Relaxed point defects in Sr2Bi2O2S3 (C2/m)

Each is one defect in a periodic cell, named by the atoms that it adds and removes. Nearby atoms may have rearranged, and its site needn't be the most stable one. Unless it was free, the lattice is the bulk crystal's, which may come from another functional.

Na in place of one Sr atom (Bi12NaO12S18Sr11, charge +1), loosely relaxed in r2SCAN:
54
Lattice="1.1853 5.9722 7.8759 -1.1853 5.9722 -7.8759 -13.1424 0 -0.067" pbc="T T T"
Bi -5.893 5.989 -6.816
S -10.923 5.924 -5.84
Na -2.048 5.699 -5.127
O -7.135 5.978 -5.147
Sr -8.538 3.997 -4.86
Sr -8.504 7.992 -4.843
O -0.712 7.464 -4.556
O -0.583 6.422 -3.433
Sr -12.459 4.14 -3.272
Sr -5.737 5.961 -3.091
Sr -12.109 8.157 -3.036
O -7.236 3.971 -2.754
O -7.136 7.954 -2.77
S -9.929 5.999 -2.322
S -9.823 10.028 -2.318
S -3.348 4.021 -2.134
S -3.446 8.03 -2.024
S -10.208 2 -1.638
Bi -1.778 2.031 -1.083
Bi -1.923 6.099 -1.064
Bi -8.369 7.954 -1.093
Bi -8.383 4.072 -1.012
Bi -1.781 10.036 -1.043
S -13.109 7.894 -0.137
S -6.593 2.028 0.005
S -0.01 3.957 0.002
S -6.607 6.001 -0.033
S -6.582 9.966 -0.01
Bi -11.302 1.825 0.945
Bi -4.751 3.916 0.976
Bi -11.367 5.904 1.039
Bi -4.792 8.038 1
Bi -11.338 9.87 0.958
S -2.918 5.998 1.527
S -3.221 2.023 2.211
S -9.89 3.842 2.206
S -3.243 9.947 2.2
S -9.795 7.926 2.332
O -12.58 9.875 2.597
O -5.897 4.043 2.734
O -12.6 5.902 2.704
O -5.945 7.937 2.76
Sr -7.356 5.955 3.037
Sr -0.826 7.931 3.024
Sr -0.756 3.814 3.148
Sr -11.158 6.053 4.742
Sr -4.612 4.004 4.843
Sr -4.592 8.019 4.839
O 0.637 4.005 5.149
O -5.988 6.049 5.117
O 0.589 8.051 5.082
S -2.144 5.939 5.463
Bi -7.157 5.952 6.861
S -11.912 5.962 7.785

Na in place of one Sr atom (Bi24NaO24S36Sr23, charge -1), relaxed in r2SCAN:
108
Lattice="-13.1424 0 -0.067 5.3859 -11.9445 -7.8424 -5.3859 -11.9445 7.8424" pbc="T T T"
Bi 0.646 -11.943 -6.801
S -4.392 -11.935 -5.66
S 2.126 -13.948 -5.618
S 2.13 -9.923 -5.622
O -7.134 -13.958 -5.161
O -7.135 -9.935 -5.161
O -0.621 -15.925 -5.116
O -0.594 -11.944 -5.125
O -0.62 -7.965 -5.115
Na -8.26 -11.947 -4.872
Sr -8.585 -15.849 -4.822
Sr -1.995 -13.925 -4.795
Sr -1.995 -9.962 -4.795
Sr -8.584 -8.041 -4.823
Sr -5.767 -17.892 -3.108
Sr 0.813 -15.921 -3.073
Sr -5.779 -13.911 -3.114
Sr 0.88 -11.943 -3.11
Sr -5.779 -9.976 -3.115
Sr 0.813 -7.965 -3.072
Sr -5.768 -5.997 -3.108
O -0.578 -17.914 -2.752
O -7.164 -15.908 -2.771
O -0.564 -13.916 -2.753
O -7.146 -11.943 -2.777
O -0.564 -9.969 -2.753
O -7.167 -7.979 -2.772
O -0.578 -5.97 -2.752
S -3.327 -19.924 -2.251
S -9.918 -17.94 -2.277
S -3.332 -15.931 -2.258
S -3.338 -11.954 -2.253
S -3.33 -7.977 -2.261
S -9.919 -5.967 -2.275
S -3.327 -3.984 -2.251
S -9.955 -13.989 -2.228
S -9.962 -9.916 -2.217
Bi -8.42 -11.945 -1.162
Bi -1.771 -21.913 -1.054
Bi -8.363 -19.911 -1.096
Bi -1.798 -17.925 -1.061
Bi -8.384 -15.936 -1.078
Bi -1.789 -13.93 -1.066
Bi -1.789 -9.959 -1.066
Bi -8.384 -7.953 -1.076
Bi -1.798 -5.964 -1.06
Bi -8.363 -3.98 -1.096
Bi -1.77 -1.977 -1.053
S -13.141 -11.944 -0.066
S -6.573 -21.907 -0.036
S 0.002 -19.909 -0.012
S -6.581 -17.918 -0.034
S -0.014 -15.922 0.006
S -6.591 -13.939 -0.015
S -6.592 -9.949 -0.015
S -0.015 -7.965 0.007
S -6.582 -5.97 -0.034
S 0.001 -3.979 -0.011
S -6.574 -1.98 -0.036
Bi -11.338 -21.913 1
Bi -4.764 -19.921 1.048
Bi -11.355 -17.933 1.008
Bi -4.794 -15.922 1.024
Bi -11.356 -13.937 1.004
Bi -4.809 -11.943 1.017
Bi -11.357 -9.948 1.005
Bi -4.795 -7.962 1.023
Bi -11.356 -5.952 1.007
Bi -4.763 -3.962 1.048
Bi -11.337 -1.974 1.001
S -9.782 -19.871 2.171
S -3.243 -17.907 2.231
S -9.827 -15.918 2.211
S -3.253 -13.922 2.208
S -9.839 -11.933 2.227
S -3.253 -9.943 2.208
S -9.828 -7.949 2.211
S -3.244 -5.959 2.231
S -9.781 -3.996 2.169
O -12.584 -17.953 2.693
O -6.006 -15.928 2.721
O -12.585 -13.946 2.693
O -6.01 -11.945 2.721
O -12.586 -9.944 2.694
O -6.007 -7.963 2.721
O -12.584 -5.937 2.693
Sr -7.394 -17.921 3.044
Sr -13.965 -15.947 3.016
Sr -13.962 -11.944 3.017
Sr -13.965 -7.941 3.016
Sr -7.394 -5.967 3.042
Sr -7.399 -13.934 3.052
Sr -7.4 -9.955 3.051
Sr -11.143 -13.942 4.729
Sr -11.144 -9.946 4.729
Sr -4.568 -15.927 4.759
Sr -4.56 -11.943 4.752
Sr -4.569 -7.96 4.758
O -12.525 -15.94 5.055
O -5.955 -13.935 5.083
O -12.519 -11.943 5.056
O -5.956 -9.95 5.083
O -12.525 -7.946 5.055
S -15.267 -13.948 5.506
S -15.267 -9.962 5.507
S -8.705 -11.955 5.588
Bi -13.749 -11.945 6.74
S -18.484 -11.944 7.733
